Relaxed crystal structures

SrAgSF (P4/nmm), relaxed in r2SCAN+rVV10:
{"group": "P4/nmm", "origin": 2, "cell": {"a": 4.047, "c": 9.035}, "sites": [["F", "2a", 0.75, 0.25, 0], ["Ag", "2b", 0.75, 0.25, 0.5], ["Sr", "2c", 0.25, 0.25, 0.1557], ["S", "2c", 0.25, 0.25, 0.6944]]}

AgHIF (Cmc21), relaxed in r2SCAN+rVV10:
{"group": "Cmc2_1", "cell": {"a": 4.462, "b": 16.811, "c": 4.341}, "sites": [["Ag", "4a", 0, 0.2479, 0.75], ["I", "4a", 0, 0.361, 0.2496], ["F", "4a", 0, 0.0351, 0.2427], ["H", "4a", 0, 0.008, 0.439]]}

AgHBrF (Cmc21), relaxed in r2SCAN+rVV10:
{"group": "Cmc2_1", "cell": {"a": 4.471, "b": 14.391, "c": 4.281}, "sites": [["Ag", "4a", 0, 0.2462, 0.75], ["Br", "4a", 0, 0.3652, 0.2498], ["F", "4a", 0, 0.0435, 0.2442], ["H", "4a", 0, 0.0101, 0.4401]]}

K2Ag(HF2)I2 (C2221), relaxed in r2SCAN+rVV10:
{"group": "C222_1", "cell": {"a": 5.92, "b": 21.852, "c": 5.92}, "sites": [["Ag", "4a", 0.2505, 0, 0], ["I", "4b", 0, 0.0866, 0.25], ["I", "4b", 0, 0.4133, 0.25], ["K", "4b", 0, 0.6752, 0.25], ["K", "4b", 0, 0.8248, 0.25], ["H", "4b", 0, 0.2505, 0.25], ["F", "8c", 0.1371, 0.2505, 0.3871]]}

Cs2AgH2I2F3 (C2), relaxed in r2SCAN+rVV10:
{"group": "C2", "cell": {"a": 6.503, "b": 23.76, "c": 6.503, "beta": 89.9}, "sites": [["Ag", "4c", 0.25, 0.256, 0.2501], ["I", "2a", 0, 0.1872, 0], ["I", "2b", 0, 0.6871, 0.5], ["I", "2a", 0, 0.8266, 0], ["I", "2b", 0, 0.3266, 0.5], ["Cs", "2b", 0, 0.0915, 0.5], ["Cs", "2a", 0, 0.5915, 0], ["Cs", "2b", 0, 0.9096, 0.5], ["Cs", "2a", 0, 0.4096, 0], ["F", "2a", 0, 0.0444, 0], ["F", "2b", 0, 0.5444, 0.5], ["F", "4c", 0.2118, -0.0074, 0.2118], ["F", "4c", 0.2885, -0.008, 0.7115], ["H", "4c", 0.1138, 0.0134, 0.1138], ["H", "4c", 0.3863, 0.0131, 0.6137]]}

Rb4Ag2H3I4F5 (P1), relaxed in r2SCAN+rVV10:
{"group": "P1", "cell": {"a": 6.412, "b": 6.411, "c": 11.197, "alpha": 91.06, "beta": 107.32, "gamma": 88.9}, "sites": [["Rb", "1a", 0.585, 0, 0.17], ["Rb", "1a", 0.0682, 0.5199, 0.1704], ["Rb", "1a", 0.4171, 0.028, 0.8342], ["Rb", "1a", 0.9242, 0.5198, 0.8345], ["I", "1a", 0.1668, 0.0187, 0.3389], ["I", "1a", 0.6602, 0.5074, 0.3388], ["I", "1a", 0.8287, 0.0172, 0.6606], ["I", "1a", 0.3278, 0.522, 0.6536], ["Ag", "1a", 0.4986, 0.7668, 0.4996], ["Ag", "1a", 0.996, 0.2655, 0.5035], ["F", "1a", 0.1278, 0.1489, -0.0009], ["F", "1a", 0.1904, 0.7943, 1.0108], ["F", "1a", 0.779, 0.2051, 1.011], ["F", "1a", 0.6745, 0.6973, -0.0059], ["F", "1a", 0.409, 0.4414, 0.9765], ["H", "1a", 0.15, 0.9484, 0.0053], ["H", "1a", 0.9304, 0.1677, 0.0055], ["H", "1a", 0.5253, 0.5534, -0.0158]]}

Rb4Ag2H3I4F5 (P1), relaxed in r2SCAN+rVV10:
{"group": "P1", "cell": {"a": 9.238, "b": 9.344, "c": 11.419, "alpha": 96.63, "beta": 112.06, "gamma": 90.42}, "sites": [["Rb", "1a", 0, 0, 0], ["Rb", "1a", 0.0074, 0.4855, 0.9729], ["Rb", "1a", 0.4383, 0.6598, 0.321], ["Rb", "1a", 0.4785, 0.1259, 0.3295], ["Rb", "1a", 0.5042, 0.0285, 0.9425], ["Rb", "1a", 0.5203, 0.4722, 0.959], ["Rb", "1a", 0.9493, 0.6539, 0.2971], ["Rb", "1a", 0.9856, 0.1657, 0.3508], ["Ag", "1a", 0.0991, 0.473, 0.6516], ["Ag", "1a", 0.1124, 0.9365, 0.6642], ["Ag", "1a", 0.6155, 0.4687, 0.6404], ["Ag", "1a", 0.6166, 0.9341, 0.6473], ["H", "1a", 0.2063, 0.8109, 0.1648], ["H", "1a", 0.2163, 0.3078, 0.1791], ["H", "1a", 0.4037, 0.3266, 0.1293], ["H", "1a", 0.606, 0.7959, 0.1664], ["H", "1a", 0.7732, 0.9256, 0.1771], ["H", "1a", 0.8128, 0.2947, 0.1008], ["I", "1a", 0.1618, 0.2259, 0.7927], ["I", "1a", 0.1948, 0.7247, 0.8318], ["I", "1a", 0.2873, 0.4471, 0.5011], ["I", "1a", 0.2895, 0.9233, 0.5064], ["I", "1a", 0.6861, 0.2226, 0.7727], ["I", "1a", 0.6908, 0.7238, 0.8182], ["I", "1a", 0.7812, 0.4385, 0.4755], ["I", "1a", 0.7968, 0.9063, 0.4952], ["F", "1a", 0.1304, 0.7083, 0.1596], ["F", "1a", 0.1592, 0.2234, 0.1931], ["F", "1a", 0.2832, 0.9056, 0.1717], ["F", "1a", 0.2997, 0.4082, 0.1532], ["F", "1a", 0.4859, 0.2628, 0.1164], ["F", "1a", 0.602, 0.6858, 0.1642], ["F", "1a", 0.6271, 0.9339, 0.1713], ["F", "1a", 0.7995, 0.1779, 0.096], ["F", "1a", 0.8296, 0.4229, 0.1089], ["F", "1a", 0.8839, 0.9093, 0.1835]]}

Cs3Ag2H4Br4F5 (P-42m), relaxed in r2SCAN+rVV10:
{"group": "P-42m", "cell": {"a": 6.385, "c": 20.062}, "sites": [["Cs", "1a", 0, 0, 0], ["Cs", "1d", 0.5, 0.5, 0], ["Cs", "4m", 0, 0.5, 0.331], ["Ag", "4n", 0.2499, 0.2499, 0.169], ["H", "4n", 0.1305, 0.1305, 0.4573], ["H", "4n", 0.3692, 0.3692, 0.5426], ["Br", "2g", 0, 0, 0.2429], ["Br", "2h", 0.5, 0.5, 0.2428], ["Br", "4m", 0, 0.5, 0.0954], ["F", "1b", 0.5, 0.5, 0.5], ["F", "1c", 0, 0, 0.5], ["F", "4n", 0.214, 0.214, 0.4267], ["F", "4n", 0.2856, 0.2856, 0.5731]]}

Rb3Ag2H4I4F5 (P-42m), relaxed in r2SCAN:
{"group": "P-42m", "cell": {"a": 6.531, "c": 20.831}, "sites": [["Rb", "1a", 0, 0, 0], ["Rb", "1d", 0.5, 0.5, 0], ["Rb", "4m", 0, 0.5, 0.3502], ["Ag", "4n", 0.2498, 0.2498, 0.1804], ["H", "4n", 0.1282, 0.1282, 0.4582], ["H", "4n", 0.3713, 0.3713, 0.5415], ["I", "2g", 0, 0, 0.2614], ["I", "2h", 0.5, 0.5, 0.2612], ["I", "4m", 0, 0.5, 0.0992], ["F", "1b", 0.5, 0.5, 0.5], ["F", "1c", 0, 0, 0.5], ["F", "4n", 0.2103, 0.2103, 0.4291], ["F", "4n", 0.2888, 0.2888, 0.5703]]}

CsK2Ag2H4I4F5 (P-42m), relaxed in r2SCAN:
{"group": "P-42m", "cell": {"a": 6.479, "c": 20.562}, "sites": [["Cs", "1a", 0, 0, 0], ["Cs", "1d", 0.5, 0.5, 0], ["K", "4m", 0, 0.5, 0.3574], ["Ag", "4n", 0.2496, 0.2496, 0.1901], ["H", "4n", 0.1297, 0.1297, 0.4578], ["H", "4n", 0.3697, 0.3697, 0.5418], ["I", "2g", 0, 0, 0.2733], ["I", "2h", 0.5, 0.5, 0.2731], ["I", "4m", 0, 0.5, 0.1073], ["F", "1b", 0.5, 0.5, 0.5], ["F", "1c", 0, 0, 0.5], ["F", "4n", 0.2136, 0.2136, 0.429], ["F", "4n", 0.2851, 0.2851, 0.5702]]}
